Relaxed structures from a DFT study of GaEt3 adsorbed on Si0.5Ge0.5(100), with OH on each dimer's Si and H on its Ge, on alternate sides of the row

They can include metastable forms and reference structures, such as a clean host or a free molecule. Learned potentials proposed many of the starting structures, and made any amorphous part.

A slab (C6GaGe28H39O4Si28), relaxed in r2SCAN+rVV10 with the first 32 atoms held:
106
Lattice="11.0667 0 0 0 11.0667 0 0 0 32" pbc="T T F"
H 3.598 0.842 5.015
H 9.121 0.841 5.006
H 4.704 1.916 5.021
H 10.257 1.954 5.036
H 0.807 3.582 5.037
H 6.372 3.599 5.017
H 1.93 4.685 5.029
H 7.483 4.721 5.046
H 9.133 6.326 5.044
H 3.584 6.371 5
H 4.724 7.489 5.036
H 10.237 7.505 5.044
H 0.831 9.102 5.049
H 6.342 9.119 5.042
H 1.928 10.234 5.017
H 7.467 10.225 5.018
Ge 2.767 0 5.959
Ge 8.3 0 5.959
Si 0 2.767 5.959
Ge 5.533 2.767 5.959
Ge 2.767 5.533 5.959
Si 8.3 5.533 5.959
Si 0 8.3 5.959
Si 5.533 8.3 5.959
Si 1.383 1.383 7.343
Ge 6.917 1.383 7.343
Si 4.15 4.15 7.343
Ge 9.683 4.15 7.343
Si 1.383 6.917 7.343
Si 6.917 6.917 7.343
Ge 4.15 9.683 7.343
Ge 9.683 9.683 7.343
Si 2.724 2.808 8.676
Si 0.05 5.517 8.701
Ge 5.538 5.528 8.722
Ge 2.754 8.274 8.74
Si 8.257 8.307 8.688
Si 5.547 11.053 8.715
Ge 0.001 0.041 8.762
Ge 8.332 2.737 8.786
Ge 4.117 1.39 9.993
Ge 9.669 6.909 9.985
Si 1.366 4.132 10.131
Si 6.936 4.156 10.067
Si 1.399 9.694 10.059
Si 9.715 1.395 10.225
Ge 4.163 6.913 10.216
Ge 6.907 9.676 10.165
Si 8.3 5.534 11.35
Ge 5.535 2.775 11.389
Ge 11.052 8.328 11.379
Si 2.776 11.046 11.358
Ge 8.337 0 11.639
Si 0.034 2.767 11.566
Ge 2.722 5.498 11.615
Si 5.534 8.31 11.622
Si 1.443 1.279 12.795
Si 6.995 6.849 12.803
Si 4.088 9.759 12.845
Ge 9.658 4.245 12.858
Ge 1.294 6.989 12.942
Si 9.763 9.612 12.924
Ge 6.829 1.43 12.957
Ge 4.197 4.077 12.968
Si 4.996 0.429 14.137
Ge 3.245 2.144 14.125
Ge 7.794 3.331 14.15
Si 6.072 5.086 14.063
Ge 8.787 7.774 14.119
Ge 2.263 8.888 14.133
Si 0.488 10.606 14.084
Si 10.534 6.06 14.166
H 8.329 8.128 15.546
O 0.002 0 15.6
H 2.787 2.439 15.564
H 8.195 3.019 15.598
O 5.653 5.656 15.611
H 2.667 8.542 15.577
O 10.84 5.69 15.739
O 5.322 10.966 15.669
H 2.539 4.766 15.832
H 6.144 6.429 15.916
H 0.695 5.549 16
H 0.602 0.558 16.102
H 5.59 2.758 16.165
H 5.491 0.594 16.319
C 2.709 5.07 16.874
H 2.469 6.136 16.956
C 5.358 2.947 17.224
Ga 4.633 4.803 17.329
H 5.29 7.9 17.317
H 4.56 2.243 17.492
H 0.788 4.317 17.697
H 2.119 3.171 17.771
C 1.868 4.233 17.849
H 7.387 3.438 17.852
H 7.029 1.723 17.989
C 6.597 2.724 18.094
C 5.049 7.55 18.328
H 3.969 7.677 18.441
H 6.56 5.998 18.51
C 5.47 6.098 18.573
H 2.061 4.528 18.884
H 5.532 8.248 19.018
H 6.361 2.863 19.152
H 5.216 5.811 19.599

A slab (C6GaGe28H39O4Si28), relaxed in r2SCAN+rVV10 with the first 32 atoms held:
106
Lattice="11.0667 0 0 0 11.0667 0 0 0 32" pbc="T T F"
H 3.598 0.842 5.015
H 9.121 0.841 5.006
H 4.704 1.916 5.021
H 10.257 1.954 5.036
H 0.807 3.582 5.037
H 6.372 3.599 5.017
H 1.93 4.685 5.029
H 7.483 4.721 5.046
H 9.133 6.326 5.044
H 3.584 6.371 5
H 4.724 7.489 5.036
H 10.237 7.505 5.044
H 0.831 9.102 5.049
H 6.342 9.119 5.042
H 1.928 10.234 5.017
H 7.467 10.225 5.018
Ge 2.767 0 5.959
Ge 8.3 0 5.959
Si 0 2.767 5.959
Ge 5.533 2.767 5.959
Ge 2.767 5.533 5.959
Si 8.3 5.533 5.959
Si 0 8.3 5.959
Si 5.533 8.3 5.959
Si 1.383 1.383 7.343
Ge 6.917 1.383 7.343
Si 4.15 4.15 7.343
Ge 9.683 4.15 7.343
Si 1.383 6.917 7.343
Si 6.917 6.917 7.343
Ge 4.15 9.683 7.343
Ge 9.683 9.683 7.343
Si 2.724 2.809 8.675
Si 0.051 5.516 8.7
Ge 5.538 5.529 8.722
Ge 2.753 8.274 8.741
Si 8.257 8.307 8.688
Si 5.546 11.054 8.715
Ge 0 0.04 8.762
Ge 8.332 2.735 8.786
Ge 4.117 1.393 9.992
Ge 9.671 6.908 9.983
Si 1.366 4.131 10.131
Si 6.936 4.156 10.065
Si 1.397 9.693 10.061
Si 9.713 1.392 10.226
Ge 4.164 6.915 10.216
Ge 6.907 9.677 10.164
Si 8.302 5.533 11.345
Ge 5.534 2.78 11.389
Ge 11.051 8.324 11.382
Si 2.773 11.05 11.355
Si 0.031 2.764 11.563
Ge 2.723 5.499 11.613
Si 5.537 8.312 11.622
Ge 8.334 11.063 11.643
Si 1.439 1.28 12.794
Si 7.003 6.849 12.798
Si 4.085 9.763 12.838
Ge 9.652 4.238 12.853
Ge 1.293 6.984 12.944
Si 9.761 9.607 12.929
Ge 6.825 1.432 12.957
Ge 4.197 4.083 12.969
Si 4.987 0.433 14.133
Ge 3.231 2.159 14.127
Si 6.079 5.089 14.058
Ge 8.796 7.76 14.126
Ge 2.264 8.887 14.125
Si 0.489 10.601 14.082
Ge 7.79 3.328 14.155
Si 10.542 6.036 14.169
H 2.752 2.496 15.551
H 8.18 3.028 15.611
O 5.693 5.677 15.606
H 8.332 8.113 15.552
H 2.672 8.549 15.567
O 0.006 11.052 15.602
O 10.846 5.623 15.733
O 5.334 10.947 15.652
H 2.792 5.648 15.864
H 6.229 6.424 15.904
H 0.696 5.463 15.999
H 0.637 0.476 16.135
H 5.175 2.64 16.197
H 5.587 0.554 16.294
C 2.81 5.387 16.933
H 2.164 4.509 17.063
C 5.262 2.968 17.242
Ga 4.696 4.875 17.357
H 6.322 2.893 17.504
H 1.324 6.906 17.555
H 7.692 5.724 17.655
H 3 7.418 17.7
C 2.333 6.558 17.799
H 3.354 2.124 17.884
H 4.703 1.036 18.178
C 4.41 2.092 18.166
H 5.584 7.107 18.222
C 7.211 5.727 18.639
C 5.721 6.072 18.561
H 2.329 6.284 18.857
H 7.366 4.729 19.056
H 4.472 2.437 19.202
H 7.773 6.429 19.261
H 5.279 6.045 19.562

A slab (C6GaGe28H39O4Si28), relaxed in r2SCAN+rVV10 with the first 32 atoms held:
106
Lattice="11.0667 0 0 0 11.0667 0 0 0 32" pbc="T T F"
H 3.598 0.842 5.015
H 9.121 0.841 5.006
H 4.704 1.916 5.021
H 10.257 1.954 5.036
H 0.807 3.582 5.037
H 6.372 3.599 5.017
H 1.93 4.685 5.029
H 7.483 4.721 5.046
H 9.133 6.326 5.044
H 3.584 6.371 5
H 4.724 7.489 5.036
H 10.237 7.505 5.044
H 0.831 9.102 5.049
H 6.342 9.119 5.042
H 1.928 10.234 5.017
H 7.467 10.225 5.018
Ge 2.767 0 5.959
Ge 8.3 0 5.959
Si 0 2.767 5.959
Ge 5.533 2.767 5.959
Ge 2.767 5.533 5.959
Si 8.3 5.533 5.959
Si 0 8.3 5.959
Si 5.533 8.3 5.959
Si 1.383 1.383 7.343
Ge 6.917 1.383 7.343
Si 4.15 4.15 7.343
Ge 9.683 4.15 7.343
Si 1.383 6.917 7.343
Si 6.917 6.917 7.343
Ge 4.15 9.683 7.343
Ge 9.683 9.683 7.343
Si 2.724 2.809 8.674
Si 0.047 5.52 8.703
Ge 5.537 5.527 8.722
Ge 2.753 8.273 8.742
Si 8.258 8.306 8.689
Si 5.551 11.05 8.712
Ge 0.001 0.04 8.762
Ge 8.332 2.736 8.786
Ge 4.126 1.392 9.982
Ge 9.664 6.908 9.994
Si 1.368 4.137 10.129
Si 6.934 4.153 10.065
Si 1.397 9.694 10.06
Si 9.716 1.393 10.225
Ge 4.162 6.912 10.217
Ge 6.905 9.67 10.167
Si 2.79 11.046 11.342
Ge 5.533 2.774 11.386
Si 8.286 5.533 11.356
Ge 11.053 8.328 11.388
Ge 8.334 0 11.638
Si 0.035 2.771 11.56
Ge 2.725 5.494 11.62
Si 5.535 8.303 11.625
Si 1.472 1.298 12.773
Si 6.974 6.83 12.819
Si 4.096 9.769 12.834
Ge 9.638 4.225 12.853
Ge 1.286 6.979 12.95
Si 9.752 9.613 12.934
Ge 6.831 1.431 12.954
Ge 4.208 4.076 12.968
Si 0.526 10.605 14.016
Si 5.01 0.431 14.148
Ge 3.258 2.152 14.147
Si 6.046 5.085 14.125
Ge 8.776 7.76 14.105
Ge 2.277 8.88 14.121
Ge 7.776 3.332 14.161
Si 10.522 6.023 14.153
H 8.302 8.118 15.525
O 0.145 0.137 15.564
H 2.781 2.476 15.578
H 8.194 2.998 15.602
O 5.565 5.535 15.644
H 2.656 8.579 15.579
O 10.85 5.479 15.678
O 5.335 11.039 15.697
H 8.331 0.155 15.866
H 0.707 0.866 15.858
H 6.258 10.98 15.979
H 6.192 6.031 16.177
H 10.724 8.202 16.209
H 0.023 6.156 16.322
C 8.348 10.937 16.929
H 7.715 10.047 17.035
C 10.795 8.53 17.255
Ga 10.24 10.443 17.341
H 0.783 8.446 17.536
H 2.179 0.216 17.585
H 6.837 1.356 17.567
C 7.846 1.014 17.817
H 8.505 1.882 17.751
H 8.867 7.707 17.863
H 0.084 1.626 18.136
H 10.199 6.607 18.189
C 9.917 7.666 18.166
C 0.218 0.599 18.5
C 1.706 0.246 18.573
H 7.829 0.712 18.867
H 1.858 10.325 19.014
H 2.279 0.961 19.172
H 9.962 8.014 19.201
H 10.852 0.602 19.507

A slab (C6GaGe28H39O4Si28), relaxed in r2SCAN+rVV10 with the first 32 atoms held:
106
Lattice="11.0667 0 0 0 11.0667 0 0 0 32" pbc="T T F"
H 3.598 0.842 5.015
H 9.121 0.841 5.006
H 4.704 1.916 5.021
H 10.257 1.954 5.036
H 0.807 3.582 5.037
H 6.372 3.599 5.017
H 1.93 4.685 5.029
H 7.483 4.721 5.046
H 9.133 6.326 5.044
H 3.584 6.371 5
H 4.724 7.489 5.036
H 10.237 7.505 5.044
H 0.831 9.102 5.049
H 6.342 9.119 5.042
H 1.928 10.234 5.017
H 7.467 10.225 5.018
Ge 2.767 0 5.959
Ge 8.3 0 5.959
Si 0 2.767 5.959
Ge 5.533 2.767 5.959
Ge 2.767 5.533 5.959
Si 8.3 5.533 5.959
Si 0 8.3 5.959
Si 5.533 8.3 5.959
Si 1.383 1.383 7.343
Ge 6.917 1.383 7.343
Si 4.15 4.15 7.343
Ge 9.683 4.15 7.343
Si 1.383 6.917 7.343
Si 6.917 6.917 7.343
Ge 4.15 9.683 7.343
Ge 9.683 9.683 7.343
Si 2.724 2.81 8.673
Si 0.046 5.517 8.704
Ge 5.534 5.53 8.72
Ge 2.755 8.276 8.743
Si 8.258 8.306 8.688
Si 5.547 11.05 8.716
Ge 0.002 0.038 8.761
Ge 8.335 2.737 8.787
Ge 4.114 1.39 9.986
Ge 9.663 6.907 9.994
Si 1.368 4.134 10.129
Si 6.931 4.156 10.059
Si 1.399 9.696 10.065
Si 9.717 1.389 10.224
Ge 4.165 6.917 10.219
Ge 6.907 9.669 10.165
Ge 5.535 2.773 11.376
Si 8.264 5.55 11.354
Ge 11.056 8.322 11.386
Si 2.765 11.065 11.36
Si 0.043 2.759 11.56
Ge 2.734 5.489 11.614
Si 5.542 8.305 11.632
Ge 8.344 11.053 11.636
Si 1.451 1.3 12.827
Ge 9.633 4.226 12.814
Si 4.09 9.775 12.821
Ge 6.835 1.424 12.938
Si 6.973 6.837 12.853
Ge 1.317 6.99 12.948
Si 9.778 9.613 12.931
Ge 4.22 4.08 12.958
Si 4.998 0.437 14.122
Ge 3.259 2.176 14.148
Ge 7.782 3.328 14.141
Si 6.057 5.069 14.144
Si 10.522 6.038 14.088
Ge 8.787 7.777 14.12
Ge 2.276 8.909 14.117
Si 0.505 10.619 14.098
O 0.17 0.091 15.628
H 2.833 2.52 15.586
H 8.213 2.995 15.586
O 10.924 5.486 15.644
H 8.373 8.118 15.556
H 2.704 8.599 15.556
O 5.353 10.92 15.631
O 5.747 5.431 15.721
H 2.983 6.292 15.85
H 10.523 4.649 15.916
H 4.83 5.608 15.975
H 11.014 8.353 16.145
H 5.77 0.457 16.252
H 0.061 10.463 16.29
C 2.796 6.006 16.894
H 3.006 4.935 16.992
C 0.172 8.188 17.21
Ga 0.881 6.328 17.349
H 0.453 3.263 17.485
H 9.833 3.809 17.503
H 0.976 8.888 17.466
H 3.48 7.902 17.73
H 4.73 6.669 17.768
H 9.206 7.718 17.845
C 3.652 6.831 17.867
H 9.566 9.437 17.926
C 10.744 3.721 18.109
C 9.997 8.439 18.066
C 0.108 5.074 18.684
H 10.5 2.992 18.886
H 3.399 6.596 18.906
H 10.229 8.337 19.129
H 10.336 5.534 19.214
H 0.888 4.911 19.436

A slab (C6GaGe28H39O4Si28), relaxed in r2SCAN+rVV10 with the first 32 atoms held:
106
Lattice="11.0667 0 0 0 11.0667 0 0 0 32" pbc="T T F"
H 3.598 0.842 5.015
H 9.121 0.841 5.006
H 4.704 1.916 5.021
H 10.257 1.954 5.036
H 0.807 3.582 5.037
H 6.372 3.599 5.017
H 1.93 4.685 5.029
H 7.483 4.721 5.046
H 9.133 6.326 5.044
H 3.584 6.371 5
H 4.724 7.489 5.036
H 10.237 7.505 5.044
H 0.831 9.102 5.049
H 6.342 9.119 5.042
H 1.928 10.234 5.017
H 7.467 10.225 5.018
Ge 2.767 0 5.959
Ge 8.3 0 5.959
Si 0 2.767 5.959
Ge 5.533 2.767 5.959
Ge 2.767 5.533 5.959
Si 8.3 5.533 5.959
Si 0 8.3 5.959
Si 5.533 8.3 5.959
Si 1.383 1.383 7.343
Ge 6.917 1.383 7.343
Si 4.15 4.15 7.343
Ge 9.683 4.15 7.343
Si 1.383 6.917 7.343
Si 6.917 6.917 7.343
Ge 4.15 9.683 7.343
Ge 9.683 9.683 7.343
Si 2.723 2.809 8.673
Si 0.048 5.518 8.703
Ge 5.537 5.529 8.721
Ge 2.755 8.276 8.743
Si 8.257 8.305 8.687
Si 5.547 11.05 8.715
Ge 0.001 0.041 8.761
Ge 8.333 2.738 8.787
Ge 4.119 1.392 9.988
Ge 9.661 6.903 9.99
Si 1.369 4.134 10.129
Si 6.935 4.16 10.064
Si 1.397 9.695 10.062
Si 9.718 1.395 10.225
Ge 4.164 6.915 10.218
Ge 6.905 9.669 10.164
Ge 5.532 2.782 11.38
Si 8.278 5.542 11.363
Ge 11.048 8.325 11.378
Si 2.77 11.059 11.357
Si 0.04 2.768 11.565
Ge 2.734 5.489 11.614
Si 5.545 8.297 11.63
Ge 8.337 11.061 11.629
Si 1.458 1.302 12.812
Ge 9.64 4.226 12.842
Si 6.984 6.838 12.85
Si 4.097 9.769 12.825
Ge 6.832 1.43 12.935
Ge 1.273 6.957 12.935
Si 9.757 9.609 12.92
Ge 4.226 4.093 12.972
Si 5.003 0.435 14.118
Ge 3.263 2.176 14.144
Si 6.09 5.065 14.147
Ge 8.79 7.779 14.131
Ge 2.234 8.899 14.059
Si 0.469 10.63 14.069
Ge 7.795 3.31 14.154
Si 10.508 6.02 14.156
H 2.669 8.542 15.525
O 0.001 0.001 15.594
H 2.828 2.511 15.584
H 8.199 2.968 15.596
H 8.357 8.149 15.558
O 5.367 10.907 15.622
O 5.842 5.423 15.741
O 10.839 5.453 15.67
H 5.057 5.919 15.992
H 0.675 0.399 16.157
H 5.752 0.449 16.259
H 2.894 6.007 16.278
H 10.948 6.122 16.358
H 10.958 8.184 16.412
H 2.776 0.066 16.623
H 4.462 7.747 17.347
C 3.089 6.046 17.358
C 0.24 8.216 17.452
Ga 2.135 8.823 17.462
H 3.829 5.273 17.591
C 2.561 10.753 17.631
H 2.158 5.734 17.836
H 0.219 7.19 17.844
C 3.518 7.442 17.814
H 10.311 10.102 17.864
H 1.682 0.229 17.999
H 4.637 10.463 18.216
H 9.337 8.697 18.276
C 10.357 9.092 18.271
H 4.04 1.029 18.536
C 3.764 11.036 18.534
H 3.715 7.439 18.893
H 10.678 9.168 19.314
H 3.559 10.758 19.571
